Relaxed structures: Pnma TiB(001) on I4/mmm Y2BiO2(001)

4 cells of TiB(001) on 5 of Y2BiO2(001), with [120] along [2-10]; the film is strained by +0.0% and −0.1% in the plane and +0.1% along its normal. The learned potential PET-MAD placed the film on the substrate, for up to three pairs of terminations. DFT then relaxed up to 6 Å on each side of the interface, with the rest of the substrate held and the rest of the film rigid, and the same atoms of each slab alone.

The interface (48 B, 10 Bi, 20 O, 48 Ti and 20 Y atoms), relaxed in r2SCAN+rVV10:
146
Lattice="3.8552 7.7103 0 -7.7103 3.8552 0 0 0 38.4" pbc="T T F"
Y -1.931 1.931 6.633
Y -5.786 5.787 6.633
Y -1.931 5.787 6.633
Y 1.924 5.787 6.633
Y -1.931 9.642 6.633
O -3.859 1.931 7.602
O -0.004 1.931 7.602
O -5.785 3.858 7.605
O -1.929 3.858 7.605
O 1.926 3.858 7.605
O -3.859 5.787 7.602
O -0.004 5.787 7.602
O -1.929 7.713 7.605
O 1.926 7.713 7.605
O -3.859 9.642 7.602
Y -3.86 3.856 8.829
Y -0.005 3.856 8.829
Y -3.86 7.712 8.829
Y -0.005 7.712 8.829
Y 3.85 7.712 8.829
Bi -1.928 1.928 10.891
Bi -5.783 5.783 10.891
Bi -1.928 5.783 10.891
Bi 1.928 5.783 10.891
Bi -1.928 9.638 10.891
Y -0.018 3.816 13.021
Y -0.04 7.719 13.03
Y -3.886 3.846 13.111
Y -3.839 7.68 13.067
Y -3.826 11.54 13.066
O -0.029 5.758 14.067
O -5.778 7.671 14.105
O 1.908 7.704 14.074
O 0.006 1.902 14.159
O -1.944 3.828 14.184
O -1.935 7.699 14.212
O -3.837 9.617 14.176
O -0.043 9.628 14.216
O -5.789 3.84 14.293
O -3.853 5.765 14.253
Y -1.942 1.878 15.217
Y 1.893 5.764 15.168
Y -5.799 5.801 15.29
Y -1.884 5.757 15.269
Y -1.955 9.597 15.346
Bi 0.189 3.802 17.139
Bi -0.031 7.502 17.21
Bi 3.273 7.788 17.388
Bi -3.937 8.049 17.616
Bi -3.686 4.034 17.96
Ti 0.105 2.111 19.315
Ti -0.921 5.142 19.29
Ti -1.799 8.033 19.339
Ti -2.716 10.796 19.297
B 1.236 4.187 19.501
B 0.31 7.112 19.543
B -4.484 2.277 19.588
B -5.508 5.097 19.552
B -5.668 6.678 20.248
B 1.105 5.738 20.253
Ti -2.493 2.922 20.441
Ti -3.485 5.85 20.381
Ti 2.324 7.745 20.4
Ti -4.444 8.702 20.405
B 0.186 8.657 20.358
B -4.706 3.806 20.493
Ti 0.344 3.873 21.564
Ti -6.391 4.846 21.619
Ti -0.611 6.784 21.569
Ti -1.556 9.67 21.622
B -0.839 1.866 21.668
B -1.809 4.778 21.655
B -2.774 7.667 21.662
B -3.733 10.545 21.659
B -1.665 3.21 22.569
B -2.636 6.103 22.558
B 3.144 8.018 22.57
B -3.605 8.989 22.569
Ti -3.83 4.098 22.688
Ti 1.936 6.013 22.66
Ti -4.812 6.987 22.667
Ti 0.988 8.907 22.691
Ti 0.014 2.165 23.842
Ti -0.946 5.059 23.836
Ti -1.916 7.939 23.843
Ti -2.882 10.835 23.849
B 1.218 4.172 23.948
B 0.255 7.061 23.948
B -5.526 5.135 23.952
B -0.709 9.953 23.955
B -4.698 3.805 24.853
B 1.085 5.732 24.853
B -5.662 6.696 24.853
B 0.121 8.624 24.853
Ti -2.526 2.923 24.956
Ti -3.49 5.814 24.956
Ti 2.293 7.742 24.956
Ti -4.453 8.705 24.956
Ti 0.366 3.886 26.121
Ti -6.381 4.85 26.121
Ti -0.598 6.777 26.121
Ti -1.562 9.669 26.121
B -0.843 1.878 26.224
B -1.807 4.769 26.224
B -2.77 7.66 26.224
B -3.734 10.552 26.224
B -1.671 3.208 27.122
B -2.635 6.1 27.122
B 3.148 8.027 27.122
B -3.599 8.991 27.122
Ti -3.846 4.09 27.229
Ti 1.937 6.018 27.229
Ti -4.809 6.982 27.229
Ti 0.973 8.909 27.229
Ti 0.003 2.161 28.393
Ti -0.961 5.052 28.393
Ti -1.925 7.943 28.393
Ti -2.889 10.835 28.393
B 1.209 4.169 28.503
B -5.537 5.133 28.503
B 0.245 7.061 28.503
B -0.719 9.952 28.503
B -4.71 3.803 29.411
B 1.073 5.731 29.411
B -5.674 6.694 29.411
B 0.109 8.622 29.411
Ti -2.55 2.916 29.461
Ti -3.514 5.808 29.461
Ti 2.269 7.735 29.461
Ti -4.478 8.699 29.461
Ti 0.353 3.882 30.674
Ti -6.394 4.846 30.674
Ti -0.611 6.774 30.674
Ti -1.575 9.665 30.674
B -0.826 1.885 30.831
B -1.79 4.777 30.831
B -2.754 7.668 30.831
B -3.718 10.56 30.831
B -1.748 3.185 31.51
B -2.711 6.076 31.51
B 3.071 8.004 31.51
B -3.675 8.968 31.51
Ti -3.716 4.135 31.786
Ti 2.067 6.063 31.786
Ti -4.68 7.027 31.786
Ti 1.103 8.954 31.786

The strained slab of Pnma TiB(001) alone (48 B and 48 Ti atoms), relaxed in r2SCAN+rVV10:
96
Lattice="3.8552 7.7103 0 -7.7103 3.8552 0 0 0 25.6" pbc="T T F"
Ti 0.132 2.179 6.508
Ti -0.831 5.07 6.508
Ti -1.795 7.961 6.508
Ti -2.759 10.853 6.508
B 1.104 4.109 6.854
B -5.642 5.073 6.854
B 0.141 7.001 6.854
B -0.823 9.892 6.854
B -4.722 3.773 7.569
B 1.061 5.701 7.569
B -5.686 6.665 7.569
B 0.097 8.592 7.569
Ti -2.55 2.891 7.654
Ti -3.514 5.782 7.654
Ti 2.269 7.71 7.654
Ti -4.478 8.674 7.654
B -0.856 1.849 8.9
Ti 0.34 3.854 8.902
B -1.82 4.741 8.9
Ti -6.407 4.818 8.902
Ti -0.624 6.746 8.902
B -2.783 7.632 8.9
Ti -1.588 9.637 8.902
B -3.747 10.524 8.9
B -1.688 3.178 9.807
B -2.652 6.07 9.807
B 3.131 7.997 9.807
B -3.616 8.961 9.807
Ti -3.852 4.064 9.928
Ti 1.931 5.991 9.928
Ti -4.816 6.955 9.928
Ti 0.967 8.883 9.928
Ti -0.005 2.133 11.104
Ti -0.969 5.024 11.104
Ti -1.933 7.916 11.104
Ti -2.897 10.807 11.104
B 1.209 4.144 11.219
B -5.537 5.108 11.219
B 0.246 7.035 11.219
B -0.718 9.927 11.219
B -4.711 3.777 12.116
B 1.072 5.705 12.116
B -5.675 6.669 12.116
B 0.108 8.596 12.116
Ti -2.538 2.895 12.219
Ti -3.502 5.786 12.219
Ti 2.281 7.714 12.219
Ti -4.466 8.678 12.219
Ti 0.354 3.858 13.384
Ti -6.393 4.822 13.384
Ti -0.61 6.75 13.384
Ti -1.574 9.641 13.384
B -0.855 1.85 13.487
B -1.819 4.741 13.487
B -2.783 7.633 13.487
B -3.747 10.524 13.487
B -1.684 3.181 14.385
B -2.648 6.072 14.385
B 3.135 8 14.385
B -3.611 8.963 14.385
Ti -3.858 4.063 14.492
Ti 1.925 5.99 14.492
Ti -4.822 6.954 14.492
Ti 0.961 8.882 14.492
Ti -0.01 2.133 15.656
Ti -0.974 5.024 15.656
Ti -1.937 7.916 15.656
Ti -2.901 10.807 15.656
B 1.197 4.141 15.766
B -5.55 5.105 15.766
B 0.233 7.033 15.766
B -0.731 9.924 15.766
Ti -2.562 2.889 16.724
B -4.722 3.776 16.674
B 1.06 5.703 16.674
Ti -3.526 5.78 16.724
B -5.686 6.667 16.674
Ti 2.256 7.708 16.724
B 0.097 8.594 16.674
Ti -4.49 8.671 16.724
Ti 0.34 3.855 17.937
Ti -6.406 4.819 17.937
Ti -0.624 6.746 17.937
Ti -1.587 9.638 17.937
B -0.839 1.858 18.094
B -1.803 4.749 18.094
B -2.766 7.641 18.094
B -3.73 10.532 18.094
B -1.76 3.157 18.773
B -2.724 6.048 18.773
B 3.059 7.976 18.773
B -3.688 8.94 18.773
Ti -3.728 4.108 19.049
Ti 2.054 6.035 19.049
Ti -4.692 6.999 19.049
Ti 1.091 8.927 19.049

The interface (48 B, 10 Bi, 20 O, 48 Ti and 20 Y atoms), relaxed in r2SCAN+rVV10:
146
Lattice="3.8552 7.7103 0 -7.7103 3.8552 0 0 0 38.4" pbc="T T F"
Y -1.931 1.931 6.595
Y -5.786 5.787 6.595
Y -1.931 5.787 6.595
Y 1.924 5.787 6.595
Y -1.931 9.642 6.595
O -3.859 1.931 7.564
O -0.004 1.931 7.564
O -5.785 3.858 7.567
O -1.929 3.858 7.567
O 1.926 3.858 7.567
O -3.859 5.787 7.564
O -0.004 5.787 7.564
O -1.929 7.713 7.567
O 1.926 7.713 7.567
O -3.859 9.642 7.564
Y -3.86 3.856 8.791
Y -0.005 3.856 8.791
Y -3.86 7.712 8.791
Y -0.005 7.712 8.791
Y 3.85 7.712 8.791
Bi -1.928 1.928 10.853
Bi -5.783 5.783 10.853
Bi -1.928 5.783 10.853
Bi 1.928 5.783 10.853
Bi -1.928 9.638 10.853
Y -0.028 0.06 13.019
Y -3.826 3.866 13.02
Y 0.03 7.724 13.037
Y -3.872 7.76 12.981
Y -0.037 3.892 13.067
O -3.852 5.823 14.045
O -5.784 3.9 14.057
O 1.902 3.898 14.103
O -1.915 7.759 14.062
O -3.872 9.691 14.077
O -3.825 1.938 14.161
O -0.031 1.96 14.188
O -1.936 3.88 14.236
O -0.007 5.812 14.215
O 1.927 7.738 14.212
Y -5.763 5.824 15.185
Y -1.984 5.883 15.209
Y -1.937 9.697 15.153
Y -1.937 1.935 15.313
Y 1.959 5.797 15.255
Bi -3.9 4.04 17.145
Bi -3.777 7.856 17.074
Bi -3.541 11.27 17.57
Bi -0.191 7.203 17.727
Bi 0.048 2.983 17.862
Ti -3.723 6.044 19.343
Ti -2.612 3.129 19.372
Ti 2.12 8.024 19.37
Ti -4.742 8.964 19.393
B -4.764 4.041 19.463
B 0.957 6.036 19.538
B 0.02 8.897 19.476
B -5.794 6.956 19.568
Ti -6.636 5.036 20.301
Ti -1.843 9.837 20.37
Ti 0.093 4.152 20.474
Ti -0.885 7.002 20.486
B -2.08 4.981 20.695
B -3.065 7.862 20.708
B -1.111 2.071 20.767
B -4.03 10.74 20.756
B -2.908 6.306 21.546
B -0.948 0.528 21.556
B -1.921 3.423 21.562
Ti -4.099 4.286 21.617
Ti 0.72 9.11 21.642
B -3.862 9.196 21.553
Ti 1.67 6.242 21.663
Ti -5.076 7.188 21.653
Ti -0.221 2.381 22.799
Ti -1.199 5.274 22.811
Ti -2.165 8.168 22.796
Ti -3.107 11.048 22.784
B -4.818 2.454 22.89
B 0.961 4.387 22.906
B -5.781 5.34 22.9
B -0.004 7.279 22.904
B -4.956 4.014 23.801
B 0.828 5.947 23.825
B -5.92 6.907 23.814
B -0.135 8.838 23.815
Ti -2.78 3.136 23.914
Ti -3.748 6.024 23.915
Ti 2.04 7.957 23.924
Ti -4.71 8.916 23.924
Ti 0.108 4.098 25.073
Ti -6.638 5.062 25.073
Ti -0.856 6.989 25.073
Ti -1.819 9.881 25.073
B -1.101 2.09 25.177
B -2.065 4.981 25.177
B -3.028 7.873 25.177
B -3.992 10.764 25.177
B -0.966 0.527 26.087
B -1.93 3.419 26.087
B -2.894 6.31 26.087
B -3.858 9.201 26.087
Ti -4.103 4.3 26.189
Ti 1.68 6.228 26.189
Ti -5.066 7.191 26.189
Ti 0.716 9.119 26.189
Ti -0.263 2.369 27.333
Ti -1.227 5.26 27.333
Ti -2.191 8.152 27.333
Ti -3.155 11.043 27.333
B -4.823 2.454 27.436
B 0.96 4.382 27.436
B -5.787 5.346 27.436
B -0.004 7.273 27.436
B -4.968 4.013 28.342
B 0.815 5.941 28.342
B -5.932 6.904 28.342
B -0.149 8.832 28.342
Ti -2.809 3.126 28.473
Ti -3.773 6.018 28.473
Ti 2.01 7.945 28.473
Ti -4.737 8.909 28.473
Ti 0.088 4.092 29.579
Ti -6.659 5.056 29.579
Ti -0.876 6.983 29.579
Ti -1.84 9.875 29.579
B -1.133 2.08 29.746
B -2.096 4.971 29.746
B -3.06 7.863 29.746
B -4.024 10.754 29.746
B -0.969 0.528 30.599
B -1.933 3.42 30.599
B -2.896 6.311 30.599
B -3.86 9.203 30.599
Ti -4.125 4.295 30.851
Ti 1.657 6.222 30.851
Ti -5.089 7.186 30.851
Ti 0.694 9.114 30.851
B 0.812 4.332 31.714
B -5.935 5.296 31.714
B -0.152 7.223 31.714
B -1.116 10.115 31.714
Ti -0.185 2.396 31.845
Ti -1.149 5.287 31.845
Ti -2.112 8.179 31.845
Ti -3.076 11.07 31.845

The strained slab of Pnma TiB(001) alone (48 B and 48 Ti atoms), relaxed in r2SCAN+rVV10:
96
Lattice="3.8552 7.7103 0 -7.7103 3.8552 0 0 0 25.6" pbc="T T F"
Ti -2.842 3.135 6.574
Ti -3.805 6.027 6.574
Ti 1.977 7.955 6.574
Ti -4.769 8.918 6.574
B -4.793 4.092 6.744
B 0.99 6.019 6.744
B -5.756 6.983 6.744
B 0.027 8.911 6.744
Ti 0.12 4.123 7.545
Ti -6.627 5.087 7.545
Ti -0.844 7.014 7.545
Ti -1.808 9.905 7.545
B -1.122 2.103 7.828
B -2.086 4.994 7.828
B -3.05 7.885 7.828
B -4.013 10.777 7.828
B -0.958 0.551 8.678
B -1.922 3.442 8.678
B -2.886 6.334 8.678
B -3.849 9.225 8.678
Ti -4.094 4.324 8.848
Ti 1.689 6.252 8.848
Ti -5.058 7.216 8.848
Ti 0.725 9.143 8.848
Ti -0.222 2.403 9.941
Ti -1.186 5.294 9.941
Ti -2.149 8.185 9.941
Ti -3.113 11.077 9.941
B -4.819 2.476 10.081
B 0.963 4.404 10.081
B -5.783 5.368 10.081
B 0 7.295 10.08
B -4.958 4.036 10.998
B 0.825 5.964 10.998
B -5.922 6.928 10.998
B -0.139 8.855 10.998
Ti -2.77 3.159 11.078
Ti -3.734 6.051 11.078
Ti 2.049 7.978 11.078
Ti -4.698 8.942 11.078
Ti 0.107 4.118 12.24
Ti -6.639 5.082 12.24
Ti -0.857 7.01 12.24
Ti -1.821 9.901 12.24
B -1.102 2.11 12.344
B -2.066 5.002 12.344
B -3.03 7.893 12.344
B -3.993 10.784 12.344
B -0.967 0.547 13.254
B -1.931 3.439 13.254
B -2.895 6.33 13.254
B -3.859 9.222 13.254
Ti -4.104 4.32 13.356
Ti 1.679 6.248 13.356
Ti -5.068 7.212 13.356
Ti 0.715 9.139 13.356
Ti -0.264 2.389 14.5
Ti -1.228 5.28 14.5
Ti -2.192 8.172 14.5
Ti -3.156 11.063 14.5
B -4.824 2.475 14.603
B 0.958 4.402 14.603
B -5.788 5.366 14.603
B -0.005 7.294 14.603
B -4.969 4.033 15.509
B 0.813 5.961 15.509
B -5.933 6.925 15.509
B -0.15 8.852 15.509
Ti -2.81 3.147 15.64
Ti -3.774 6.038 15.64
Ti 2.009 7.966 15.64
Ti -4.738 8.929 15.64
Ti 0.087 4.112 16.746
Ti -6.66 5.076 16.746
Ti -0.877 7.004 16.746
Ti -1.841 9.895 16.746
B -1.134 2.1 16.913
B -2.097 4.992 16.913
B -3.061 7.883 16.913
B -4.025 10.774 16.913
B -0.97 0.549 17.766
B -1.934 3.44 17.766
B -2.898 6.331 17.766
B -3.861 9.223 17.766
Ti -4.127 4.315 18.018
Ti 1.656 6.242 18.018
Ti -5.09 7.206 18.018
Ti 0.692 9.134 18.018
B 0.81 4.352 18.881
B -5.936 5.316 18.881
B -0.153 7.244 18.881
B -1.117 10.135 18.881
Ti -0.186 2.416 19.012
Ti -1.15 5.308 19.012
Ti -2.114 8.199 19.012
Ti -3.077 11.09 19.012

The interface (48 B, 10 Bi, 20 O, 48 Ti and 20 Y atoms), relaxed in r2SCAN+rVV10:
146
Lattice="3.8552 7.7103 0 -7.7103 3.8552 0 0 0 40.32" pbc="T T F"
Bi -3.863 3.854 7.132
Bi -0.008 3.854 7.132
Bi -3.863 7.71 7.132
Bi -0.008 7.71 7.132
Bi 3.848 7.71 7.132
Y -1.938 1.928 9.596
Y -5.793 5.783 9.596
Y -1.938 5.783 9.596
Y 1.917 5.783 9.596
Y -1.938 9.638 9.596
O -0.008 1.929 10.716
O -5.791 3.856 10.716
O -1.936 3.856 10.716
O 1.919 3.856 10.716
O -3.864 5.784 10.716
O -0.009 5.784 10.716
O -1.936 7.711 10.716
O 1.919 7.711 10.716
O -3.864 9.639 10.716
O -0.008 9.639 10.716
Y -3.866 3.858 11.803
Y -0.01 3.858 11.803
Y -3.866 7.713 11.803
Y -0.01 7.713 11.803
Y 3.845 7.713 11.803
Bi -1.928 1.928 14.013
Bi -5.783 5.783 14.013
Bi -1.928 5.783 14.013
Bi 1.928 5.783 14.013
Bi -1.928 9.638 14.013
Y -7.637 3.822 16.213
Y 0.017 3.852 16.15
Y -0.045 7.757 16.153
Y -3.91 3.911 16.278
Y -3.848 7.695 16.274
O 1.936 7.712 17.232
O 0.027 1.925 17.272
O -3.901 1.952 17.305
O -1.915 3.901 17.289
O -0.005 5.803 17.259
O 1.897 3.829 17.353
O -1.903 7.751 17.356
O -3.824 9.618 17.37
O -5.796 3.861 17.469
O -3.878 5.807 17.472
Y -1.926 1.931 18.198
Y 1.904 5.797 18.269
Y -1.862 5.827 18.378
Y -5.862 5.787 18.527
Y -1.908 9.63 18.573
B -0.431 2.17 20.915
Ti -2.508 3.127 20.927
B -2.304 7.92 20.938
Ti 2.367 7.88 20.885
Ti -4.368 8.812 20.914
B -3.284 10.815 20.91
B -1.393 5.052 21.01
Ti -3.477 5.967 20.96
B -7.174 4.725 21.563
B -2.338 9.531 21.597
B -0.467 3.744 21.708
B -1.406 6.637 21.711
Ti 0.752 5.734 21.836
Ti -0.205 8.638 21.841
Ti -5.054 3.836 21.889
Ti -6.014 6.716 21.899
Ti -1.165 1.9 23.071
B -3.347 2.781 23.146
Ti -2.137 4.791 23.116
B 1.483 7.598 23.125
Ti -3.089 7.686 23.088
B -5.263 8.568 23.142
Ti -4.049 10.576 23.065
B -4.311 5.676 23.167
B 1.619 6.044 24.029
B 0.655 8.929 24.032
B -4.171 4.11 24.065
B -5.129 7.009 24.064
Ti 0.417 4.035 24.164
Ti -6.332 5 24.171
Ti -0.541 6.929 24.163
Ti -1.508 9.817 24.164
Ti -2.484 3.063 25.323
Ti -3.449 5.962 25.331
Ti 2.337 7.887 25.312
Ti -4.409 8.856 25.319
B -0.312 2.186 25.442
B -1.273 5.079 25.443
B -2.237 7.971 25.441
B -3.202 10.861 25.441
B -0.445 3.748 26.341
B -7.192 4.712 26.341
B -1.409 6.639 26.341
B -2.373 9.531 26.341
Ti -5.019 3.83 26.445
Ti 0.763 5.757 26.445
Ti -5.983 6.721 26.445
Ti -0.2 8.649 26.445
Ti -1.164 1.902 27.609
Ti -2.128 4.793 27.609
Ti -3.092 7.684 27.609
Ti -4.055 10.576 27.609
B -3.337 2.785 27.713
B -4.301 5.676 27.713
B 1.482 7.604 27.713
B -5.264 8.568 27.713
B -4.165 4.115 28.611
B 1.618 6.043 28.611
B -5.129 7.007 28.611
B 0.654 8.934 28.611
Ti 0.407 4.034 28.717
Ti -6.34 4.997 28.717
Ti -0.557 6.925 28.717
Ti -1.52 9.816 28.717
Ti -2.491 3.068 29.881
Ti -3.455 5.959 29.881
Ti 2.328 7.887 29.881
Ti -4.419 8.851 29.881
B -0.321 2.185 29.992
B -1.285 5.076 29.992
B -2.248 7.967 29.992
B -3.212 10.859 29.992
B -0.457 3.747 30.899
Ti -5.044 3.823 30.95
B -7.204 4.71 30.899
Ti 0.739 5.751 30.95
B -1.421 6.638 30.899
Ti -6.008 6.715 30.95
Ti -0.225 8.642 30.95
B -2.385 9.529 30.899
Ti -1.177 1.898 32.163
Ti -2.141 4.79 32.163
Ti -3.105 7.681 32.163
Ti -4.069 10.572 32.163
B -3.32 2.793 32.32
B -4.284 5.684 32.32
B 1.499 7.612 32.32
B -5.248 8.575 32.32
B -4.241 4.092 32.998
B 1.541 6.019 32.998
B -5.205 6.983 32.998
B 0.578 8.911 32.998
Ti 0.537 4.079 33.275
Ti -6.21 5.043 33.275
Ti -0.427 6.97 33.275
Ti -1.39 9.861 33.275
